Relaxed structures: amorphous W50B35Ta15

A learned potential made each cell by melting and quenching, and DFT then relaxed it at 0 K.

A cell of the glass, with its volume free (35 B, 15 Ta and 50 W atoms), relaxed in r2SCAN:
100
Lattice="10.9074 0 0 0 10.9074 0 0 0 10.9074" pbc="T T T"
W 8.288 6.075 0.16
W 9.594 2.275 0.319
W 2.996 10.359 0.267
W 1.761 1.772 0.396
W 10.444 8.007 0.433
W 5.843 4.409 0.486
W 2.773 7.53 0.575
W 6.057 10.636 0.579
Ta 2.518 4.718 0.726
W 7.103 2.029 1.095
W 6.073 7.496 1.102
B 4.551 9.07 1.081
B 0.894 6.465 1.236
B 8.052 4.073 1.437
W 10.291 4.875 1.453
B 8.376 7.994 1.589
W 4.06 2.422 1.673
W 8.927 10.368 1.747
B 10.706 1.037 1.804
W 0.855 9.93 1.773
B 1.248 7.89 2.235
B 5.673 1.112 2.489
Ta 4.505 5.719 2.531
W 0.937 2.964 2.592
W 2.656 0.318 3.019
W 9.125 2.775 3.001
Ta 7.71 5.814 2.969
W 3.41 8.376 2.976
Ta 10.099 7.474 3.147
W 5.562 9.848 3.083
W 1.701 5.979 3.173
W 6.21 3.424 3.266
B 5.853 7.389 3.366
Ta 7.53 0.672 3.812
W 3.141 3.854 3.93
Ta 10.779 0.653 4.152
W 7.644 8.525 4.165
B 1.915 1.955 4.288
B 9.691 9.546 4.261
W 4.523 1.438 4.352
W 10.247 4.877 4.449
W 1.224 8.895 4.476
B 7.99 4.071 4.568
B 3.731 10.01 4.672
B 0.653 6.674 5.09
B 1.497 5.024 5.22
Ta 5.906 5.57 5.241
W 5.117 8.222 5.273
B 4.683 3.484 5.395
W 2.931 6.83 5.545
W 2.139 0.359 5.803
W 9.257 2.404 5.805
W 6.617 2.644 5.825
W 9.762 7.723 5.946
W 5.881 10.741 5.962
Ta 1.001 2.925 6.183
W 8.733 10.452 6.175
Ta 8.528 5.211 6.48
B 10.831 0.824 6.555
B 1.174 7.774 6.613
W 3.203 4.554 6.657
W 3.917 2.033 7.016
B 5.34 3.983 6.977
W 3.062 9.153 7.043
B 7.601 1.286 7.234
W 0.606 5.652 7.213
W 7.091 7.743 7.194
B 4.706 7.427 7.337
B 5.345 9.116 7.363
W 0.113 9.631 7.371
B 8.179 3.1 7.596
B 5.801 1.235 7.751
B 8.877 9.068 7.947
B 4.719 10.646 7.966
W 1.634 0.794 8.408
W 9.554 1.249 8.389
B 5.451 6.526 8.638
Ta 7.007 10.419 8.554
W 7.09 4.968 8.692
Ta 2.978 6.534 8.668
Ta 9.424 6.933 8.65
Ta 9.826 3.969 8.944
W 1.985 3.533 8.978
W 4.58 4.346 9.045
B 3.29 10.309 8.973
B 10.1 8.997 9.313
W 7.161 2.207 9.363
W 1.561 8.811 9.399
B 0.292 2.186 9.633
B 6.811 7.073 9.63
Ta 4.894 8.638 9.616
Ta 4.489 1.299 9.704
W 0.635 5.873 10.006
W 8.022 8.884 10.383
W 10.716 10.84 10.414
B 8.241 0.405 10.517
B 3.577 3.108 10.569
B 7.976 3.885 10.6
B 0.479 3.643 10.761
B 4.44 6.132 10.793

A cell of the glass, with its volume free (35 B, 15 Ta and 50 W atoms), relaxed in r2SCAN:
100
Lattice="10.8941 0 0 0 10.8941 0 0 0 10.8941" pbc="T T T"
B 7.13 2.474 0.136
W 0.257 2.969 0.18
W 0.7 5.695 0.203
B 4.805 8.28 0.182
W 2.5 1.424 0.275
B 2.938 5.82 0.334
Ta 6.752 0.178 0.434
W 8.723 7.118 0.416
B 0.091 7.954 0.445
B 8.809 3.001 0.485
B 6.302 6.723 0.516
B 4.518 4.884 0.767
B 4.51 0.69 0.959
W 1.23 10.082 0.991
B 8.457 9.66 1.064
W 5.126 2.794 1.249
W 9.73 0.829 1.483
W 9.256 4.78 1.73
W 6.655 8.574 1.689
Ta 2.498 4.021 1.766
W 4.357 6.835 1.877
B 10.392 6.791 1.899
W 3.914 9.543 1.88
W 1.743 7.327 2.197
W 7.683 2.578 2.367
W 6.8 5.63 2.413
W 10.128 8.996 2.361
B 0.632 0.301 2.804
B 4.501 4.731 2.822
W 2.828 1.183 2.895
Ta 5.574 0.632 3.116
Ta 0.33 2.53 3.202
B 4.216 2.884 3.191
W 7.995 10.462 3.172
W 0.484 5.272 3.287
B 2.984 5.828 3.417
B 9.073 1.675 3.734
B 3.522 8.009 3.669
Ta 8.638 7.096 3.85
W 1.505 9.436 3.809
B 0.108 7.456 3.923
W 6.036 3.698 4.105
Ta 5.883 8.535 4.131
Ta 8.842 4.121 4.499
Ta 2.768 3.872 4.589
Ta 10.213 10.886 4.698
Ta 4.896 6.111 4.942
W 3.761 9.981 4.914
B 9.842 2.205 5.234
B 10.568 6.103 5.168
W 4.621 1.791 5.295
B 7.198 5.598 5.284
Ta 2.022 6.958 5.27
W 1.952 1.408 5.464
W 7.55 1.41 5.477
W 7.879 9.567 5.684
B 4.555 4.063 5.849
B 5.821 10.694 5.774
B 7.124 7.28 5.889
W 0.49 3.928 5.998
W 10.327 8.294 6.055
B 0.017 1.656 6.462
W 1.383 10.045 6.59
W 8.99 5.758 6.831
B 3.25 8.897 6.766
W 6.457 3.703 6.852
B 0.326 6.256 6.864
W 5.44 8.594 6.909
B 5.843 1.49 7.161
W 9.211 3.081 7.322
W 3.564 2.848 7.416
W 3.674 5.521 7.415
W 4.016 0.123 7.479
Ta 9.518 0.159 7.526
B 7.486 1.745 7.782
W 6.365 6.271 7.814
W 1.901 7.608 7.923
W 8.482 8.351 7.964
B 10.769 9.145 8.161
W 6.768 10.574 8.343
W 0.885 4.69 8.447
B 7.766 4.692 8.426
W 0.989 1.954 8.49
B 5.22 4.316 8.733
B 3.151 1.347 9.114
B 8.23 6.335 9.104
W 10.485 7.091 9.066
W 1.553 10.356 9.169
Ta 5.497 2.034 9.402
B 2.441 6.007 9.48
W 8.791 1.609 9.702
W 9.455 4.486 9.719
W 6.672 8.348 9.81
Ta 3.139 3.795 9.916
W 4.661 6.347 9.875
W 4.221 10.226 10.023
W 9.669 9.755 10.169
B 0.146 0.79 10.379
W 6.785 4.722 10.541
Ta 2.478 8.048 10.589

A cell of the glass, with its volume free (35 B, 15 Ta and 50 W atoms), relaxed in r2SCAN:
100
Lattice="10.9255 0 0 0 10.9255 0 0 0 10.9255" pbc="T T T"
B 2.824 2.139 0.33
W 0.919 6.534 0.334
B 5.547 4.523 0.741
W 6.2 6.855 0.723
B 7.609 8.625 0.734
Ta 10.603 9.455 0.82
Ta 4.513 0.322 1.024
B 8.642 3.251 0.98
W 10.382 1.677 1.074
W 7.857 10.728 1.168
W 6.476 2.427 1.281
W 3.51 5.758 1.366
Ta 2.388 8.92 1.533
W 1.468 3.683 1.677
B 4.354 7.645 1.668
W 4.048 3.178 1.948
B 10.472 7.285 1.947
W 7.386 4.812 2.209
W 5.71 9.175 2.242
Ta 9.992 4.919 2.251
B 6.433 0.54 2.522
W 2.065 0.833 2.523
Ta 8.412 7.904 2.635
B 9.383 10.412 2.751
B 10.851 0.398 2.978
W 1.32 6.34 3.043
Ta 8.417 1.992 3.099
B 3.827 10.186 3.13
W 5.64 6.615 3.422
W 0.335 9.065 3.513
B 2.383 2.827 3.591
B 10.234 6.935 3.744
W 3.214 7.818 3.703
W 10.923 2.556 3.929
B 1.297 4.355 3.863
W 3.605 4.776 4.032
W 5.22 1.109 4.144
B 8.964 4.029 4.073
W 7.463 10.26 4.144
B 7.034 8.061 4.43
Ta 6.493 3.635 4.465
B 2.175 1.473 4.68
W 9.72 0.28 5.003
Ta 8.072 5.953 5.004
W 5.017 9.164 4.958
W 2.57 10.291 4.978
B 7.476 1.446 5.33
W 10.784 5.266 5.348
B 5.558 5.469 5.286
W 9.429 8.326 5.379
B 6.093 7.185 5.682
B 0.516 9.821 5.68
W 1.975 3.383 5.774
W 3.799 6.703 5.925
W 1.175 7.645 5.911
B 6.993 8.852 6.028
W 9.116 3.079 6.076
W 3.763 1.391 6.421
B 8.276 9.969 6.354
W 0.739 1.181 6.551
B 1.86 5.543 6.665
B 4.071 10.08 6.785
W 6.232 10.83 6.764
Ta 6.193 2.571 7.084
Ta 6.474 5.595 7.391
W 8.514 1.007 7.54
B 0.44 6.109 7.491
W 10.216 9.892 7.49
W 3.699 4.206 7.57
W 5.172 8.291 7.709
W 0.574 3.828 7.938
W 9.291 5.491 7.948
B 4.363 6.306 7.882
Ta 2.096 9.731 7.906
Ta 7.997 8.022 7.963
B 9.269 3.157 8.498
B 5.744 4.008 8.625
W 2.395 6.789 8.602
W 2.499 1.938 8.669
B 6.627 0.79 8.806
W 10.721 7.761 8.905
W 4.503 10.918 8.934
Ta 10.792 1.212 9.196
B 0.485 5.595 9.277
B 6.75 6.885 9.492
B 0.368 9.858 9.511
W 4.776 5.582 9.778
W 8.954 10.047 9.763
W 6.405 9.29 10.022
W 8.19 1.841 10.088
Ta 4.898 2.66 10.06
W 2.324 4.342 10.119
Ta 7.49 4.543 10.1
B 1.535 8.578 10.183
W 3.899 8.423 10.344
W 10.312 3.993 10.449
B 6.255 0.727 10.488
W 2.023 0.02 10.598
B 1.196 2.382 10.673
W 8.971 6.916 10.835

A cell of the glass, with its volume free (35 B, 15 Ta and 50 W atoms), relaxed in r2SCAN:
100
Lattice="10.8988 0 0 0 10.8988 0 0 0 10.8988" pbc="T T T"
W 3.532 7.397 0.12
W 1.309 8.558 0.08
B 10.595 10.016 0.138
W 9.507 7.741 0.229
W 8.465 10.366 0.157
W 6.332 8.351 0.613
B 1.529 2.523 0.758
W 9.973 4.95 0.85
B 4.228 4.191 0.863
B 0.643 6.614 1.014
W 6.031 0.609 1.147
W 3.669 1.993 1.167
W 10.205 2.456 1.235
W 1.113 0.387 1.307
W 3.585 10.153 1.261
W 1.993 4.707 1.381
W 7.666 6.065 1.392
B 8.204 1.375 1.684
Ta 6.363 3.523 1.688
B 4.4 8.256 2.159
W 4.647 5.962 2.251
W 10.407 9.242 2.321
B 8.43 7.961 2.449
B 4.03 3.653 2.616
Ta 2.072 7.671 2.613
B 5.395 9.826 2.689
W 7.74 10.183 2.712
W 10.298 6.583 2.926
Ta 1.855 2.514 3.106
B 6.663 5.477 3.268
W 10.038 1.111 3.522
Ta 6.278 7.798 3.504
Ta 4.643 1.19 3.564
W 8.6 4.238 3.625
B 8.231 6.521 3.631
W 7.394 1.839 3.698
W 1.656 10.737 3.867
W 2.841 4.953 4.087
W 3.763 9.107 4.29
B 10.482 10.014 4.274
W 5.447 4.023 4.441
B 1.012 6.212 4.435
W 0.253 3.979 4.74
B 2.581 7.072 4.78
Ta 8.781 8.568 4.754
W 6.273 10.191 4.99
B 0.786 1.627 5.146
W 0.798 8.351 5.118
B 8.362 0.207 5.183
W 7.147 5.953 5.472
B 7.477 3.687 5.552
B 4.372 0.326 5.736
W 3.203 2.38 5.669
Ta 9.798 6.145 5.739
W 4.563 6.632 5.675
W 9.361 2.318 5.826
B 6.492 8.058 5.874
Ta 6.277 1.824 6.116
B 3.743 4.538 6.1
B 2.799 7.986 6.288
Ta 10.467 10.675 6.407
W 2.404 10.578 6.478
Ta 1.635 5.57 6.631
B 10.038 8.298 6.833
Ta 4.763 9.14 7.126
B 7.87 3.242 7.322
W 7.911 9.221 7.273
B 6.344 10.816 7.32
Ta 1.121 2.176 7.363
Ta 5.671 4.329 7.387
B 8.026 5.269 7.364
W 10.022 4.083 7.718
W 1.242 8.434 7.903
W 8.31 0.924 8.006
W 4.438 1.277 7.971
W 6.572 7.061 8.04
W 3.615 6.717 8.252
B 1.101 10.834 8.305
W 3.149 4.022 8.393
B 6.716 2.494 8.467
W 9.423 6.843 8.495
W 10.025 9.477 8.945
W 3.231 9.709 9.301
W 10.486 1.21 9.516
W 7.757 4.587 9.527
B 4.975 8.118 9.455
Ta 6.137 10.216 9.488
B 9.997 5.021 9.629
B 7.944 8.516 9.559
W 1.022 6.249 9.687
W 2.45 1.385 9.791
W 0.899 3.667 9.839
W 5.186 2.828 10.016
B 9.582 3.35 10.048
B 1.09 10.466 9.993
B 7.55 6.846 10.153
B 4.44 0.548 10.335
Ta 5.396 5.703 10.297
W 7.881 2.003 10.418
B 3.057 3.608 10.593

A cell of the glass, with its volume free (35 B, 15 Ta and 50 W atoms), relaxed in r2SCAN:
100
Lattice="10.9259 0 0 0 10.9259 0 0 0 10.9259" pbc="T T T"
W 2.76 7.725 0.092
B 7.625 9.597 0.309
Ta 4.04 10.549 0.341
W 2.499 1.886 0.414
B 8.378 2.212 0.438
W 10.142 6.742 0.427
Ta 6.59 3.849 0.74
W 7.579 7.353 0.688
W 10.767 1.758 0.751
W 1.384 5.046 0.76
W 9.72 4.136 0.871
W 6.772 0.644 1.214
W 1.449 10.367 1.158
W 5.212 8.182 1.321
Ta 9.652 9.689 1.365
B 8.918 0.875 1.567
B 6.143 5.951 1.82
B 2.839 3.681 1.875
W 3.965 5.646 1.971
B 3.194 9.043 1.994
B 7.276 9.176 2.028
W 4.746 2.314 2.105
W 1.128 7.767 2.287
B 10.612 5.85 2.435
W 8.241 5.444 2.547
B 10.785 2.971 2.685
W 8.44 2.608 2.829
W 9.177 7.769 2.998
W 1.881 2.032 3.064
W 5.237 10.156 3.085
W 10.455 0.758 3.338
B 10.056 4.398 3.375
B 6.464 1.304 3.465
B 3.503 3.643 3.504
W 6.53 7.409 3.545
Ta 1.796 5.203 3.591
W 2.399 10.392 3.577
Ta 8.114 10.259 3.942
Ta 5.74 4.489 3.955
Ta 3.75 7.725 4.034
B 1.474 7.613 4.525
W 10.736 9.262 4.63
W 4.558 1.901 4.708
W 10.521 6.279 4.711
B 6.199 0.327 4.934
Ta 10.664 2.942 5.041
W 8.337 4.665 5.184
W 8.081 1.72 5.388
B 10.009 0.369 5.497
W 6.167 8.986 5.649
W 4.054 10.39 5.588
W 2.732 3.573 5.663
W 8.405 7.498 5.702
W 1.6 0.837 5.781
W 5.59 6.227 6.051
Ta 2.284 6.254 6.206
B 4.132 8.006 6.313
W 2.046 8.991 6.342
B 4.885 3.265 6.417
B 0.046 10.255 6.717
B 9.107 3.117 6.886
B 1.051 2.884 6.955
Ta 8.518 10.132 6.978
W 5.95 1 7.112
B 7.593 5.947 7.154
W 7.002 3.78 7.282
Ta 10.753 8.023 7.335
W 10.137 5.11 7.396
B 1.55 4.435 7.46
W 10.386 1.348 7.589
B 6.261 9.883 7.564
B 8.123 1.715 7.703
B 1.706 1.642 7.899
B 8.778 7.008 7.907
W 3.848 4.521 8.052
B 5.222 2.858 8.151
B 5.915 5.641 8.246
Ta 4.02 9.762 8.248
Ta 6.545 7.847 8.292
W 3.878 7.109 8.374
B 10.28 10.12 8.478
B 1.998 8.465 8.701
W 3.729 1.555 8.951
Ta 1.443 6.091 9.118
B 10.098 6.705 9.119
W 1.516 10.822 9.138
W 9.228 3.068 9.312
W 1.055 3.209 9.294
B 5.836 4.179 9.349
Ta 7.993 5.522 9.506
W 8.822 8.585 9.55
W 6.758 2.042 9.556
W 6.353 10.377 9.625
B 10.404 5.029 9.794
B 4.805 8.477 10.037
W 9.003 0.338 10.08
W 0.386 8.772 10.195
W 5.316 6.147 10.436
W 3.693 4.052 10.683
B 4.892 1.915 10.875

A cell of the glass, with its volume free (35 B, 15 Ta and 50 W atoms), relaxed in r2SCAN:
100
Lattice="10.9013 0 0 0 10.9013 0 0 0 10.9013" pbc="T T T"
W 0.253 7.147 0.009
W 5.858 5.746 0.227
Ta 5.681 0.013 0.329
W 0.229 4.415 0.468
B 1.458 2.51 0.723
B 1.84 8.83 0.728
B 9.051 8.048 0.889
B 10.123 0.093 1.005
Ta 8.275 4.312 1.08
Ta 4.391 8.382 1.081
W 3.926 1.967 1.193
W 2.963 4.398 1.387
Ta 1.351 0.363 1.576
B 3.6 10.66 1.592
W 7.054 1.76 1.811
B 6.314 9.197 1.787
W 8.287 10.111 1.896
Ta 9.892 2.099 2.002
W 9.958 6.328 2.109
W 7.132 7.053 2.064
B 4.513 6.232 2.186
W 1.947 6.999 2.243
W 10.801 8.949 2.198
B 1.027 5.076 2.54
B 10.377 4.238 2.817
Ta 5.844 4.267 2.771
B 10.212 0.062 2.929
W 1.467 2.951 2.972
W 5.264 0.042 3.093
B 2.995 0.855 3.086
B 8.816 8.083 3.231
W 2.609 9.43 3.198
B 7.954 3.088 3.316
B 3.93 7.447 3.309
B 6.307 2.071 3.841
W 3.118 5.206 3.898
W 8.453 5.288 3.897
W 6.866 9.124 4.013
W 4.136 2.514 4.099
W 8.297 0.929 4.175
B 10.112 7.403 4.202
B 0.844 8.177 4.183
B 4.571 8.807 4.323
W 1.022 0.859 4.55
W 0.476 5.498 4.639
W 5.517 6.566 4.825
W 9.74 9.621 4.785
W 9.812 3.142 4.903
B 4.795 4.402 5.141
B 1.187 3.329 5.245
W 3.449 0.107 5.326
W 2.725 7.539 5.256
B 1.383 9.533 5.301
Ta 7.035 3.614 5.452
W 8.047 7.346 5.477
W 6.124 0.782 5.746
B 10.125 0.975 5.664
B 7.683 9.944 5.925
B 2.347 2.267 6.019
W 0.155 7.705 6.435
W 5.492 9.076 6.405
W 2.793 4.633 6.499
B 5.297 4.934 6.697
W 4.438 2.577 6.791
B 8.928 3.344 7.042
Ta 8.56 1.121 7.134
Ta 9.2 5.584 7.127
W 0.305 2.91 7.262
B 1.967 6.697 7.261
W 2.606 9.485 7.255
Ta 10.806 10.376 7.295
B 4.474 0.141 7.408
W 4.128 7.01 7.572
W 8.504 8.674 7.723
W 2.254 1.106 7.918
W 6.823 3.194 7.986
Ta 6.687 6.607 8.12
W 6.479 0.224 8.542
B 2.677 5.559 8.477
W 0.483 5.435 8.643
B 10.267 7.497 8.645
W 4.763 4.709 8.877
B 8.57 10.406 8.949
W 4.669 9.21 9.049
W 1.586 8.151 9.068
B 1.127 10.409 9.095
W 4.412 1.755 9.302
W 9.419 3.452 9.362
Ta 2.304 3.465 9.565
B 7.376 4.746 9.633
B 5.096 7.26 9.822
W 0.197 1.455 10.003
W 8.784 6.476 10.061
Ta 10.162 9.519 10.233
W 2.864 10.545 10.354
W 8.461 0.943 10.532
W 6.452 2.875 10.514
Ta 7.119 8.646 10.479
Ta 2.948 6.363 10.589
B 4.434 3.686 10.791
